Orthorhombic Ag3NbO4 from first principles

This crystal was derived from Tl3NbO4 (Imm2; itself a constructed crystal) by replacing Tl by In, then replacing In by Ag.

How was it computed?
Our DFT code relaxed the cell in PBEsol, with our DFT code's soft PAW datasets, plane waves to 420 eV, Gaussian smearing of 0.1 eV. That geometry also served for the hybrid HSE06 (our DFT code). A copy was also relaxed with r2SCAN (our DFT code).

Computing times, on virtual CPUs of a shared AMD EPYC server
Method | k-points | One run
PBEsol (our DFT code) | 9×9×9 | 2.5 min on 1 CPU
r2SCAN (our DFT code) | 9×9×9 | 1.9 min on 1 CPU
TASK (VASP) | 9×9×9 | not given
HSE06 (our DFT code) | 5×5×5 | 85 s on 2 CPUs
One run is the wall time to compute the 8-atom cell from scratch, at fixed geometry with those k-points, plus any analysis of its bands, orbitals and charges, which differs between methods.

An atom moved by 0.9 Å as the cell relaxed, so its bonds may not be those that it was built with. The cell's proportions changed by 51% as it relaxed. A machine-learned potential finds that this structure, once disturbed, distorts and gains at least 147 meV per atom.

Where are the atoms?
The crystal is orthorhombic (Imm2). Its primitive cell in extended XYZ format, in Å:
8
Lattice="-3.7333 3.7028 2.4279 3.7333 -3.7028 2.4279 3.7333 3.7028 -2.4279" pbc="T T T"
O 2.331 0 0.922
O 5.135 0 0.922
O 0 2.029 0.528
O 0 5.377 0.528
Nb 3.733 0 2.065
Ag 0 0 0.198
Ag 0 1.439 2.648
Ag 3.733 2.264 0.22

What is known of its stability?
At 0 K, PBEsol finds it unstable, with imaginary vibration at the zone centre (down to 115i cm⁻¹).

What does the calculation predict?
Method | Band gap (eV) | Formation energy (eV/atom) | Volume per atom (Å³) | Harmonic-mean electron mass (m_e)
PBEsol | 0.70 | −0.926 | 16.78 | 0.494
HSE06 | 1.85 | n/a | n/a | n/a
r2SCAN | 0.58 | −1.085 | 16.90 | 1.399

In PBEsol the gap is nearly direct; the valence edge is mainly O p and Ag d. Local-orbital WC in the program SIESTA has no result, as it relaxes the crystal to another structure. The machine-learned potential SevenNet-l3i5 has no result, as it relaxes the parent to another structure.